Relaxed point defects in GaNZn2O2 (Cmc21)

Each is one defect in a periodic cell, named by the atoms that it adds and removes. Nearby atoms may have rearranged, and its site needn't be the most stable one. Unless it was free, the lattice is the bulk crystal's, which may come from another functional.

Ga in place of one O atom (Ga13N12O23Zn24, charge -3), loosely relaxed in r2SCAN:
72
Lattice="-9.6125 0 0 -4.8062 -8.3799 0 0 0 10.4173" pbc="T T T"
Zn -11.117 -6.554 0.02
Zn -8.101 -6.555 0.013
Zn -4.796 -6.479 0.05
Ga -9.615 -3.794 0.003
Zn -7.937 -0.987 0.052
Zn -1.668 -0.981 0.054
N -9.62 -3.796 1.921
N -6.423 -3.815 1.881
N -3.191 -3.798 1.884
O -11.233 -6.371 2.035
O -7.931 -6.319 2.013
O -8.158 -0.92 1.996
O -1.446 -0.908 2.002
Ga -4.807 -0.668 1.96
O -4.792 -6.435 2.055
Zn -12.754 -7.475 2.604
Zn -6.451 -7.458 2.603
Ga -11.234 -4.587 2.587
Ga -7.997 -4.555 2.591
Ga -4.807 -4.563 2.573
Zn -9.61 -1.983 2.646
Zn -6.538 -1.948 2.608
Zn -3.036 -1.942 2.611
Zn -9.548 -7.11 3.02
N -11.218 -4.563 4.51
N -8.017 -4.57 4.515
N -4.809 -4.571 4.504
O -12.842 -7.469 4.612
O -6.378 -7.466 4.612
O -9.617 -1.951 4.66
O -6.516 -1.984 4.722
O -3.116 -1.969 4.684
Zn -4.826 -0.902 4.836
O -9.609 -7.291 5.053
Zn -11.324 -6.393 5.237
Zn -4.801 -6.434 5.18
Ga -9.617 -3.793 5.227
Ga -6.412 -3.794 5.219
Ga -3.209 -3.786 5.21
Zn -7.89 -6.394 5.252
Zn -8.041 -0.912 5.26
Zn -1.579 -0.911 5.258
O -4.809 -0.978 7.014
N -6.414 -3.861 7.123
N -3.207 -3.858 7.114
N -9.614 -3.83 7.142
O -4.81 -6.477 7.214
O -11.308 -6.442 7.23
O -7.928 -6.442 7.24
O -8.048 -0.906 7.228
O -1.568 -0.9 7.223
Zn -9.622 -7.474 7.534
Zn -6.402 -1.945 7.631
Zn -3.213 -1.944 7.623
Ga -11.222 -4.635 7.848
Ga -4.809 -4.64 7.817
Zn -9.618 -1.959 7.832
Zn -12.838 -7.463 7.913
Zn -6.394 -7.461 7.917
Ga -8.011 -4.634 7.855
O -9.612 -7.443 9.499
O -6.464 -2.013 9.621
O -3.118 -2.027 9.605
N -4.805 -4.628 9.729
N -11.205 -4.646 9.752
N -8.022 -4.639 9.757
O -9.61 -1.953 9.829
O -12.812 -7.496 9.868
O -6.403 -7.49 9.872
Zn -4.775 -0.964 10.14
Ga -6.413 -3.783 10.386
Ga -3.196 -3.787 10.383

Ga in place of one O atom (Ga13N12O23Zn24, charge +2, atomic moments summing to 0.7 μB), loosely relaxed in r2SCAN:
72
Lattice="-9.6125 0 0 -4.8062 -8.3799 0 0 0 10.4173" pbc="T T T"
Zn -8.022 -6.44 0.029
Zn -8.054 -0.926 0.033
Zn -1.587 -0.923 0.044
Ga -10.391 -8.17 1.373
O -11.279 -6.51 1.872
N -9.62 -3.818 1.885
N -6.421 -3.749 1.899
N -3.196 -3.739 1.908
O -4.782 -6.383 1.965
O -8.073 -0.88 2.033
O -1.589 -0.888 2.019
O -7.973 -6.469 2.063
Zn -6.279 -7.413 2.621
Ga -11.205 -4.647 2.553
Ga -8.027 -4.612 2.593
Ga -4.808 -4.553 2.575
Zn -9.647 -1.975 2.579
Zn -6.534 -1.954 2.642
Zn -12.884 -7.4 2.684
Zn -3.132 -1.925 2.663
Zn -8.859 -7.852 3.17
N -11.214 -4.623 4.47
N -8.014 -4.585 4.502
N -4.814 -4.589 4.482
O -12.822 -7.459 4.629
O -6.431 -7.466 4.598
O -9.627 -1.944 4.585
O -6.389 -1.911 4.624
O -3.205 -1.935 4.685
O -9.546 -7.519 4.916
Zn -11.207 -6.46 5.177
Zn -4.818 -6.435 5.194
Ga -9.623 -3.785 5.174
Ga -6.408 -3.789 5.174
Ga -3.202 -3.824 5.171
Zn -8.045 -0.936 5.194
Zn -1.569 -0.923 5.248
Zn -7.933 -6.372 5.315
Zn -4.811 -1.032 5.437
N -9.622 -3.796 7.093
N -6.432 -3.829 7.083
N -3.227 -3.82 7.08
O -11.255 -6.447 7.233
O -4.851 -6.438 7.205
O -8.066 -0.896 7.158
O -1.586 -0.879 7.215
O -8.012 -6.459 7.3
O -4.832 -0.929 7.464
Zn -6.578 -1.997 7.694
Zn -3.086 -1.992 7.715
Zn -12.88 -7.448 7.782
Zn -9.648 -7.364 7.775
Ga -11.23 -4.584 7.76
Ga -8.033 -4.601 7.812
Ga -4.827 -4.598 7.789
Zn -9.629 -1.942 7.795
Zn -6.401 -7.444 7.9
Zn -4.836 -1.071 9.634
N -8.037 -4.61 9.726
N -11.238 -4.503 9.673
N -4.817 -4.543 9.71
O -6.526 -1.971 9.731
O -12.895 -7.482 9.764
O -9.624 -1.924 9.813
O -3.151 -1.916 9.775
O -6.447 -7.458 9.867
O -9.707 -7.495 9.988
Zn -11.424 -6.317 10.223
Zn -4.846 -6.411 10.366
Ga -9.622 -3.765 10.39
Ga -6.439 -3.78 10.391
Ga -3.221 -3.728 10.403

Ga in place of one O atom (Ga13N12O23Zn24, charge +4, atomic moments summing to 0.6 μB), loosely relaxed in r2SCAN:
72
Lattice="-9.6125 0 0 -4.8062 -8.3799 0 0 0 10.4173" pbc="T T T"
Ga -9.576 -3.804 0.036
Ga -3.12 -3.726 -0.001
Zn -8.018 -0.925 0.047
Zn -4.748 -0.934 0.049
Zn -1.532 -0.903 0.104
Ga -6.883 -5.827 0.906
N -6.44 -4.029 1.822
N -9.621 -3.792 1.945
N -3.199 -3.808 1.913
O -11.223 -6.462 2.002
O -8.014 -0.956 2.012
O -4.82 -0.959 2.01
O -1.592 -0.872 2.085
O -7.957 -6.45 2.282
Zn -9.65 -7.493 2.63
Ga -11.215 -4.613 2.622
Zn -9.634 -1.937 2.638
Zn -6.418 -1.947 2.571
Zn -3.191 -1.941 2.6
Zn -12.664 -7.556 2.688
Ga -4.757 -4.513 2.664
Ga -8.13 -4.517 2.804
Zn -6.474 -7.615 3.02
N -11.195 -4.567 4.528
N -4.797 -4.554 4.538
O -6.413 -1.965 4.549
O -12.823 -7.49 4.601
O -9.632 -7.489 4.609
O -9.605 -1.931 4.64
O -3.182 -1.931 4.592
N -8.018 -4.562 4.654
O -6.416 -7.466 4.937
Zn -11.225 -6.426 5.152
Zn -8.12 -6.431 5.223
Zn -4.72 -6.403 5.179
Ga -6.397 -3.753 5.249
Ga -3.163 -3.75 5.228
Zn -7.996 -0.965 5.247
Zn -4.8 -0.978 5.176
Ga -9.636 -3.74 5.291
Zn -1.595 -1.061 5.33
N -3.157 -3.742 7.133
O -4.775 -0.975 7.142
O -11.271 -6.392 7.158
O -4.754 -6.386 7.248
N -9.594 -3.764 7.201
N -6.38 -3.771 7.158
O -8.007 -0.905 7.208
Zn -6.344 -7.423 7.317
O -8.059 -6.461 7.35
O -1.575 -0.916 7.308
Zn -9.858 -7.565 7.648
Zn -6.403 -1.887 7.749
Zn -12.791 -7.459 7.79
Ga -11.2 -4.584 7.829
Ga -7.984 -4.535 7.789
Ga -4.747 -4.53 7.771
Zn -9.584 -1.907 7.873
Zn -3.189 -1.908 7.852
Zn -8.139 -6.706 9.382
O -9.759 -7.569 9.675
N -11.167 -4.593 9.746
N -4.746 -4.498 9.709
O -12.771 -7.496 9.792
N -7.901 -4.698 9.828
O -6.398 -1.837 9.792
O -9.583 -1.952 9.888
O -3.129 -1.875 9.872
Zn -4.625 -6.386 10.052
O -6.41 -7.291 10.156
Ga -6.315 -3.59 10.273
Zn -11.194 -6.44 10.398

Ga in place of one O atom (Ga13N12O23Zn24, charge -2, atomic moments summing to 0.7 μB), loosely relaxed in r2SCAN:
72
Lattice="-9.6125 0 0 -4.8062 -8.3799 0 0 0 10.4173" pbc="T T T"
Zn -4.792 -6.467 0.036
Zn -7.94 -0.978 0.042
Zn -1.638 -0.981 0.037
N -9.612 -3.793 1.917
N -6.42 -3.819 1.894
N -3.194 -3.812 1.881
Ga -4.856 -0.725 1.932
O -11.247 -6.364 2.008
O -7.999 -6.395 2.032
O -4.81 -6.446 2.048
O -8.109 -0.921 2.008
O -1.527 -0.92 2.006
Zn -12.77 -7.454 2.606
Zn -6.44 -7.457 2.611
Ga -11.227 -4.579 2.583
Ga -8.01 -4.593 2.587
Ga -4.799 -4.584 2.58
Zn -9.626 -1.961 2.615
Zn -3.092 -1.982 2.63
Zn -6.604 -2.014 2.689
Zn -9.654 -7.146 3.014
N -11.207 -4.564 4.506
N -8.005 -4.567 4.508
N -4.802 -4.577 4.506
O -12.837 -7.466 4.606
O -6.381 -7.468 4.602
O -9.607 -1.946 4.63
O -6.491 -1.968 4.706
O -3.119 -1.958 4.675
Zn -4.805 -0.901 4.941
O -9.599 -7.296 5.013
Zn -11.323 -6.39 5.246
Zn -4.801 -6.439 5.19
Ga -9.606 -3.784 5.222
Ga -6.399 -3.796 5.222
Ga -3.2 -3.786 5.205
Zn -7.885 -6.389 5.253
Zn -8.045 -0.907 5.264
Zn -1.566 -0.914 5.254
N -3.204 -3.851 7.107
N -9.607 -3.823 7.138
N -6.405 -3.847 7.123
O -4.808 -0.96 7.05
O -4.808 -6.476 7.218
O -11.297 -6.443 7.233
O -7.925 -6.438 7.241
O -8.04 -0.905 7.225
O -1.563 -0.896 7.219
Zn -9.613 -7.452 7.556
Zn -3.201 -1.943 7.62
Zn -6.406 -1.941 7.657
Ga -11.218 -4.625 7.834
Ga -8.003 -4.623 7.846
Ga -4.802 -4.636 7.812
Zn -9.613 -1.955 7.825
Zn -12.836 -7.462 7.911
Zn -6.39 -7.46 7.918
O -9.591 -7.437 9.527
O -6.456 -2.004 9.648
O -3.103 -2.015 9.609
N -11.194 -4.634 9.74
N -4.798 -4.615 9.728
N -8.011 -4.623 9.753
O -9.596 -1.945 9.83
O -12.814 -7.493 9.869
O -6.403 -7.487 9.883
Zn -4.758 -0.97 10.1
Zn -11.125 -6.539 10.408
Zn -8.078 -6.52 10.41
Ga -9.608 -3.788 10.416
Ga -6.402 -3.776 10.388
Ga -3.185 -3.781 10.381

Ga in place of one N atom (Ga13N11O24Zn24, charge +2), loosely relaxed in r2SCAN:
72
Lattice="-9.6125 0 0 -4.8062 -8.3799 0 0 0 10.4173" pbc="T T T"
Ga -6.424 -3.774 0
Zn -4.796 -0.963 0.031
Zn -8.024 -0.923 0.011
Zn -1.57 -0.922 0.026
Ga -9.612 -3.425 1.482
N -6.473 -3.86 1.931
N -3.139 -3.86 1.934
O -11.179 -6.526 2.012
O -8.048 -6.524 2.013
O -4.804 -6.469 2.007
O -4.811 -1.003 2.004
O -7.992 -0.915 2.022
O -1.652 -0.877 2.022
Zn -12.807 -7.421 2.607
Zn -6.426 -7.394 2.626
Ga -4.815 -4.648 2.607
Zn -6.403 -1.991 2.589
Zn -3.211 -1.984 2.583
Zn -9.606 -7.566 2.655
Ga -11.284 -4.803 2.758
Ga -7.983 -4.786 2.751
Zn -9.639 -1.375 2.878
N -4.802 -4.624 4.512
O -12.823 -7.479 4.575
O -9.604 -7.529 4.626
O -6.388 -7.479 4.593
N -11.205 -4.629 4.629
N -8.005 -4.639 4.635
O -6.38 -1.978 4.591
O -3.212 -1.977 4.589
O -9.606 -1.93 4.721
Zn -11.199 -6.539 5.223
Zn -8.01 -6.537 5.238
Zn -4.796 -6.474 5.234
Ga -6.375 -3.793 5.221
Ga -3.232 -3.789 5.218
Zn -7.885 -0.914 5.225
Zn -1.709 -0.916 5.234
Ga -9.6 -3.797 5.274
Zn -4.795 -0.99 5.274
N -6.385 -3.801 7.129
N -3.237 -3.8 7.121
O -11.213 -6.509 7.22
O -8.022 -6.502 7.24
O -7.917 -0.869 7.16
O -4.806 -0.948 7.236
O -1.702 -0.864 7.167
O -4.809 -6.473 7.253
N -9.622 -3.78 7.257
Zn -9.617 -1.736 7.466
Ga -11.306 -4.695 7.723
Ga -7.936 -4.684 7.733
Ga -4.81 -4.625 7.838
Zn -6.402 -1.951 7.83
Zn -3.214 -1.953 7.833
Zn -12.827 -7.458 7.91
Zn -9.619 -7.501 7.876
Zn -6.409 -7.454 7.913
Ga -9.633 -3.523 9.516
O -9.61 -1.628 9.461
N -11.224 -4.587 9.67
N -8.021 -4.566 9.689
O -9.608 -7.496 9.842
N -4.809 -4.571 9.758
O -12.788 -7.432 9.875
O -6.435 -7.431 9.874
O -6.425 -1.936 9.851
O -3.172 -1.941 9.853
Zn -11.162 -6.43 10.39
Zn -8.054 -6.424 10.398
Zn -4.806 -6.444 10.395
Ga -3.188 -3.779 10.415

Ga in place of one N atom (Ga13N11O24Zn24, charge +4), loosely relaxed in r2SCAN:
72
Lattice="-9.6125 0 0 -4.8062 -8.3799 0 0 0 10.4173" pbc="T T T"
Zn -4.801 -0.961 0.015
Ga -9.612 -2.435 1.803
N -6.416 -3.789 1.871
N -3.204 -3.788 1.876
O -4.811 -6.493 1.984
O -11.14 -6.391 1.956
O -8.09 -6.395 1.961
O -4.804 -0.921 1.995
O -1.412 -1.052 2.095
O -8.196 -1.049 2.093
Zn -12.727 -7.374 2.455
Zn -6.504 -7.378 2.458
Zn -9.617 -7.481 2.641
Ga -11.296 -4.612 2.626
Ga -7.925 -4.622 2.632
Ga -4.811 -4.639 2.564
Zn -6.395 -1.938 2.59
Zn -3.215 -1.936 2.593
Zn -9.613 -0.531 3.6
O -12.907 -7.627 4.475
O -6.318 -7.633 4.478
N -11.206 -4.626 4.51
N -8.018 -4.632 4.515
N -4.806 -4.646 4.465
O -9.614 -7.52 4.593
O -6.378 -1.977 4.579
O -3.224 -1.974 4.583
O -9.608 -1.901 4.986
Zn -11.238 -6.532 5.119
Zn -7.984 -6.538 5.121
Zn -4.804 -6.459 5.209
Ga -9.61 -3.82 5.218
Ga -6.378 -3.808 5.168
Ga -3.232 -3.807 5.167
Zn -4.801 -0.977 5.251
Zn -7.782 -0.976 5.43
Zn -1.817 -0.981 5.439
O -11.252 -6.545 7.126
O -7.986 -6.549 7.129
N -6.39 -3.828 7.068
N -3.231 -3.826 7.067
O -4.814 -6.507 7.202
N -9.614 -3.887 7.207
O -4.808 -0.968 7.207
Zn -9.612 -1.939 7.42
O -7.977 -0.937 7.355
O -1.636 -0.937 7.365
Ga -11.31 -4.727 7.684
Ga -7.922 -4.731 7.687
Zn -9.623 -7.499 7.778
Ga -4.811 -4.65 7.773
Zn -6.363 -2.005 7.823
Zn -3.255 -2.005 7.824
Zn -12.836 -7.451 7.901
Zn -6.404 -7.451 7.907
N -11.276 -4.652 9.628
N -7.953 -4.655 9.634
N -4.806 -4.606 9.691
Ga -9.614 -3.857 9.675
O -9.613 -7.518 9.761
O -6.404 -1.966 9.835
O -3.199 -1.966 9.835
O -12.816 -7.487 9.887
O -6.411 -7.485 9.893
Zn -11.166 -6.481 10.331
Zn -8.061 -6.481 10.337
O -9.611 -2.074 10.287
Zn -4.805 -6.443 10.37
Ga -6.397 -3.806 10.37
Ga -3.216 -3.806 10.373
Zn -7.936 -0.936 10.378
Zn -1.671 -0.934 10.384

Ga in place of one N atom (Ga13N11O24Zn24, charge +6), loosely relaxed in r2SCAN:
72
Lattice="-9.6125 0 0 -4.8062 -8.3799 0 0 0 10.4173" pbc="T T T"
Zn -4.801 -6.467 0.019
Ga -6.397 -3.789 0.038
Ga -3.203 -3.787 0.041
Zn -7.987 -1.005 0.059
Zn -4.8 -0.956 0.093
Zn -1.616 -1.006 0.068
Ga -9.634 -5.765 0.714
N -6.415 -3.754 1.949
O -4.813 -6.417 2.027
O -10.992 -6.285 2.02
O -8.263 -6.271 2.008
N -3.197 -3.752 1.952
O -7.982 -0.88 2.018
O -4.807 -0.86 2.047
O -1.64 -0.876 2.025
Zn -12.787 -7.396 2.568
Zn -6.449 -7.392 2.568
Ga -4.808 -4.57 2.64
Zn -6.38 -1.895 2.645
Zn -3.243 -1.895 2.651
Zn -9.616 -1.432 2.804
Zn -9.626 -7.558 2.931
Ga -11.546 -4.703 2.876
Ga -7.685 -4.7 2.867
O -12.783 -7.426 4.532
O -6.441 -7.42 4.53
N -4.802 -4.551 4.539
O -6.372 -1.927 4.633
O -3.221 -1.925 4.64
N -11.211 -4.574 4.679
N -8.01 -4.57 4.671
O -9.608 -1.911 4.665
O -9.612 -7.471 4.836
Zn -4.803 -6.432 5.111
Zn -7.926 -0.887 5.183
Zn -1.668 -0.879 5.186
Zn -11.238 -6.482 5.3
Zn -7.986 -6.478 5.294
Ga -9.61 -3.713 5.285
Ga -6.349 -3.715 5.293
Ga -3.256 -3.713 5.295
Zn -4.797 -0.984 5.365
O -4.815 -6.41 7.127
O -7.949 -0.948 7.133
O -1.667 -0.94 7.137
N -6.386 -3.786 7.197
N -3.229 -3.784 7.2
N -9.611 -3.781 7.31
O -4.807 -0.958 7.332
O -11.251 -6.502 7.371
O -7.983 -6.503 7.357
Zn -9.618 -1.748 7.603
Zn -12.977 -7.534 7.703
Zn -6.27 -7.526 7.715
Ga -7.932 -4.654 7.723
Ga -11.29 -4.647 7.716
Zn -9.612 -7.515 7.764
Ga -4.807 -4.628 7.859
Zn -6.414 -1.936 7.876
Zn -3.203 -1.934 7.877
Ga -9.607 -3.597 9.516
O -12.996 -7.622 9.713
O -6.228 -7.623 9.725
Zn -11.503 -6.6 9.722
O -9.613 -1.832 9.736
Zn -7.717 -6.596 9.772
N -4.8 -4.622 9.779
N -11.128 -4.682 9.86
N -8.084 -4.677 9.852
O -6.397 -1.965 9.885
O -3.204 -1.964 9.887
O -9.613 -7.341 9.955

Ga in place of one N atom (Ga13N11O24Zn24, charge -2), loosely relaxed in r2SCAN:
72
Lattice="-9.6125 0 0 -4.8062 -8.3799 0 0 0 10.4173" pbc="T T T"
Zn -8.079 -1.017 0.084
Zn -4.78 -0.986 0.067
Zn -1.487 -1.027 0.087
N -6.353 -3.826 1.877
N -3.296 -3.844 1.884
Ga -9.672 -3.319 1.859
O -11.21 -6.46 2.003
O -4.832 -6.458 2.012
O -8.055 -6.426 1.993
O -4.781 -0.941 2.03
O -7.834 -0.709 2.016
O -1.709 -0.735 2.027
Zn -6.428 -1.961 2.528
Zn -3.136 -1.979 2.53
Zn -9.624 -7.465 2.611
Ga -11.295 -4.613 2.63
Ga -7.962 -4.579 2.604
Ga -4.826 -4.624 2.591
Zn -12.809 -7.314 2.659
Zn -6.478 -7.328 2.657
Zn -9.55 -1.371 2.911
N -7.98 -4.639 4.549
N -4.817 -4.627 4.509
O -12.842 -7.476 4.631
O -9.622 -7.522 4.607
O -6.41 -7.467 4.632
N -11.275 -4.657 4.581
O -6.379 -1.962 4.583
O -3.218 -1.967 4.587
O -9.605 -1.833 4.909
Ga -9.626 -3.781 5.085
Zn -11.208 -6.502 5.201
Zn -8.039 -6.487 5.188
Zn -4.818 -6.466 5.237
Ga -6.397 -3.794 5.184
Ga -3.234 -3.797 5.196
Zn -4.794 -0.978 5.25
Zn -7.891 -0.922 5.272
Zn -1.702 -0.919 5.26
N -9.619 -3.857 7.03
N -6.389 -3.8 7.089
N -3.237 -3.804 7.101
O -11.221 -6.53 7.202
O -8.022 -6.527 7.193
O -4.815 -6.488 7.248
O -7.936 -0.896 7.217
O -4.805 -0.946 7.228
O -1.675 -0.902 7.212
Zn -9.614 -1.934 7.552
Ga -11.233 -4.657 7.692
Ga -8 -4.657 7.681
Ga -4.814 -4.629 7.808
Zn -6.407 -1.967 7.839
Zn -3.206 -1.969 7.84
Zn -12.823 -7.469 7.916
Zn -9.62 -7.484 7.877
Zn -6.424 -7.473 7.909
O -9.586 -1.839 9.507
N -11.242 -4.656 9.581
N -7.959 -4.663 9.568
N -4.8 -4.622 9.709
O -9.611 -7.517 9.844
O -6.403 -1.958 9.843
O -3.171 -1.966 9.843
O -12.81 -7.504 9.868
O -6.412 -7.517 9.861
Ga -9.587 -3.758 10.107
Zn -8.016 -6.456 10.401
Zn -4.81 -6.483 10.4
Zn -11.2 -6.448 10.409
Ga -6.423 -3.826 10.383
Ga -3.169 -3.832 10.394

Ga in place of one N atom (Ga13N11O24Zn24, charge +3, atomic moments summing to 0.7 μB), loosely relaxed in r2SCAN:
72
Lattice="-9.6125 0 0 -4.8062 -8.3799 0 0 0 10.4173" pbc="T T T"
Zn -4.799 -0.942 0.034
Zn -1.605 -0.914 0.017
Ga -9.574 -3.492 1.444
N -6.438 -3.825 1.912
N -3.178 -3.823 1.915
O -11.185 -6.492 2.02
O -8.034 -6.493 2.021
O -4.802 -6.471 2.009
O -8.026 -0.957 2.007
O -4.814 -0.957 2.007
O -1.622 -0.918 2.015
Zn -12.809 -7.453 2.593
Zn -6.417 -7.425 2.62
Ga -4.814 -4.647 2.602
Zn -6.391 -1.96 2.596
Zn -3.228 -1.952 2.592
Zn -9.602 -7.525 2.673
Ga -11.411 -4.795 2.762
Ga -7.852 -4.783 2.761
Zn -9.64 -1.395 2.931
N -4.803 -4.619 4.506
O -12.819 -7.488 4.561
O -9.602 -7.509 4.632
O -6.39 -7.483 4.585
N -11.203 -4.615 4.609
N -8.006 -4.625 4.622
O -6.387 -1.964 4.593
O -3.209 -1.964 4.591
O -9.609 -1.927 4.762
Zn -11.205 -6.534 5.214
Zn -8.003 -6.532 5.235
Zn -4.792 -6.476 5.214
Ga -6.367 -3.775 5.223
Ga -3.24 -3.774 5.218
Ga -9.601 -3.789 5.273
Zn -4.797 -0.973 5.266
Zn -7.889 -0.909 5.257
Zn -1.711 -0.908 5.262
N -6.384 -3.796 7.126
N -3.236 -3.795 7.116
O -11.219 -6.515 7.213
O -8.017 -6.506 7.237
O -4.809 -6.476 7.234
O -7.938 -0.879 7.197
O -4.808 -0.939 7.226
O -1.688 -0.872 7.201
N -9.619 -3.796 7.267
Zn -9.622 -1.738 7.52
Ga -11.326 -4.712 7.713
Ga -7.911 -4.702 7.725
Ga -4.809 -4.634 7.818
Zn -6.393 -1.945 7.824
Zn -3.227 -1.947 7.828
Zn -12.834 -7.453 7.907
Zn -9.62 -7.499 7.874
Zn -6.401 -7.448 7.912
Ga -9.635 -3.615 9.404
O -9.616 -1.745 9.593
N -11.235 -4.59 9.682
N -8.015 -4.567 9.71
N -4.807 -4.581 9.736
O -9.609 -7.478 9.842
O -6.414 -1.931 9.843
O -3.188 -1.935 9.845
O -12.795 -7.438 9.875
O -6.429 -7.435 9.876
Zn -11.172 -6.438 10.391
Zn -8.046 -6.431 10.4
Zn -4.805 -6.443 10.399
Ga -6.402 -3.763 10.397
Ga -3.206 -3.768 10.395
Zn -8.001 -0.919 10.414

Ga in place of one N atom (Ga13N11O24Zn24, charge +1, atomic moments summing to 0.7 μB), loosely relaxed in r2SCAN:
72
Lattice="-9.6125 0 0 -4.8062 -8.3799 0 0 0 10.4173" pbc="T T T"
Zn -8.037 -0.951 0.014
Zn -4.793 -0.973 0.031
Zn -1.545 -0.946 0.019
Ga -9.727 -3.317 1.763
N -3.143 -3.851 1.912
N -6.459 -3.848 1.896
O -11.194 -6.523 2.01
O -8.068 -6.508 1.98
O -4.797 -6.445 2.004
O -4.829 -1.002 2.005
O -8.03 -0.908 2.026
O -1.721 -0.767 1.998
Zn -9.608 -7.558 2.638
Zn -12.816 -7.427 2.613
Zn -6.439 -7.324 2.631
Ga -4.817 -4.617 2.59
Zn -6.439 -1.982 2.571
Zn -3.193 -1.966 2.564
Ga -8.001 -4.756 2.676
Ga -11.327 -4.814 2.787
Zn -9.721 -1.315 2.932
N -4.795 -4.609 4.495
O -12.819 -7.486 4.582
O -9.605 -7.526 4.611
O -6.382 -7.473 4.595
N -11.233 -4.658 4.644
N -7.994 -4.631 4.57
O -6.39 -1.961 4.578
O -3.205 -1.969 4.582
O -9.613 -1.885 4.781
Zn -8.014 -6.511 5.205
Zn -4.787 -6.46 5.218
Ga -9.603 -3.794 5.202
Ga -6.38 -3.787 5.188
Ga -3.231 -3.781 5.229
Zn -11.196 -6.549 5.254
Zn -4.797 -0.988 5.258
Zn -7.903 -0.922 5.26
Zn -1.71 -0.907 5.273
N -9.603 -3.814 7.123
N -6.377 -3.798 7.092
N -3.214 -3.797 7.127
O -11.209 -6.509 7.239
O -8.01 -6.505 7.198
O -4.796 -6.468 7.233
O -7.939 -0.879 7.195
O -4.8 -0.944 7.223
O -1.667 -0.882 7.201
Zn -9.61 -1.862 7.542
Ga -11.234 -4.656 7.723
Ga -7.963 -4.657 7.698
Ga -4.801 -4.618 7.812
Zn -6.403 -1.954 7.815
Zn -3.204 -1.95 7.834
Zn -12.823 -7.457 7.913
Zn -9.602 -7.49 7.864
Zn -6.4 -7.448 7.887
O -9.595 -1.743 9.509
N -11.207 -4.613 9.643
N -7.968 -4.617 9.607
N -4.79 -4.583 9.733
O -9.602 -7.508 9.835
O -6.408 -7.456 9.848
O -6.419 -1.943 9.839
O -12.791 -7.458 9.882
Ga -9.573 -3.633 9.916
O -3.171 -1.949 9.851
Zn -11.166 -6.441 10.382
Zn -8.028 -6.441 10.371
Zn -4.801 -6.45 10.387
Ga -6.417 -3.794 10.38
Ga -3.164 -3.798 10.385

Ga in place of one N atom (Ga13N11O24Zn24, charge +5, atomic moments summing to 0.6 μB), loosely relaxed in r2SCAN:
72
Lattice="-9.6125 0 0 -4.8062 -8.3799 0 0 0 10.4173" pbc="T T T"
Zn -4.796 -6.453 0.001
Ga -6.376 -3.762 0.028
Ga -3.21 -3.77 0.041
Zn -7.988 -1.001 0.065
Zn -1.611 -0.999 0.079
Zn -4.797 -0.918 0.067
Ga -9.685 -5.666 0.857
N -6.418 -3.783 1.938
O -11.06 -6.385 2.04
O -8.197 -6.369 1.971
O -4.812 -6.444 2.007
N -3.189 -3.783 1.95
O -7.99 -0.905 2.025
O -4.801 -0.903 2.025
O -1.63 -0.902 2.035
Zn -12.795 -7.41 2.589
Zn -6.439 -7.407 2.587
Ga -4.807 -4.608 2.63
Zn -6.378 -1.925 2.63
Zn -3.238 -1.927 2.648
Ga -11.39 -4.636 2.805
Ga -7.848 -4.633 2.767
Zn -9.615 -1.542 2.783
Zn -9.616 -7.607 2.912
O -6.436 -7.437 4.544
N -4.802 -4.564 4.528
O -12.796 -7.443 4.554
N -8.023 -4.563 4.622
O -6.366 -1.923 4.623
O -3.228 -1.921 4.641
N -11.203 -4.569 4.655
O -9.612 -1.919 4.674
O -9.613 -7.48 4.812
Zn -4.809 -6.44 5.123
Zn -7.988 -6.46 5.248
Ga -6.365 -3.73 5.244
Zn -7.935 -0.906 5.187
Zn -1.662 -0.89 5.202
Zn -11.239 -6.473 5.261
Ga -9.607 -3.726 5.301
Ga -3.246 -3.728 5.258
Zn -4.8 -0.98 5.385
O -4.825 -6.419 7.143
O -7.957 -0.945 7.141
N -6.383 -3.779 7.157
N -3.224 -3.779 7.172
O -1.66 -0.92 7.158
O -11.247 -6.497 7.333
O -7.992 -6.486 7.293
N -9.607 -3.782 7.317
O -4.805 -0.919 7.357
Zn -9.62 -1.757 7.631
Zn -12.952 -7.518 7.702
Ga -11.29 -4.65 7.724
Ga -7.917 -4.659 7.736
Zn -9.6 -7.463 7.795
Zn -6.328 -7.49 7.751
Ga -4.806 -4.619 7.835
Zn -6.412 -1.935 7.857
Zn -3.201 -1.931 7.865
Ga -9.595 -3.615 9.569
O -12.986 -7.617 9.712
O -6.257 -7.602 9.748
Zn -11.493 -6.594 9.835
N -11.163 -4.66 9.815
N -8.022 -4.639 9.785
N -4.792 -4.607 9.759
O -9.614 -1.838 9.75
O -6.389 -1.937 9.871
O -3.204 -1.945 9.88
O -9.614 -7.28 10.016
Zn -7.719 -6.554 10.016
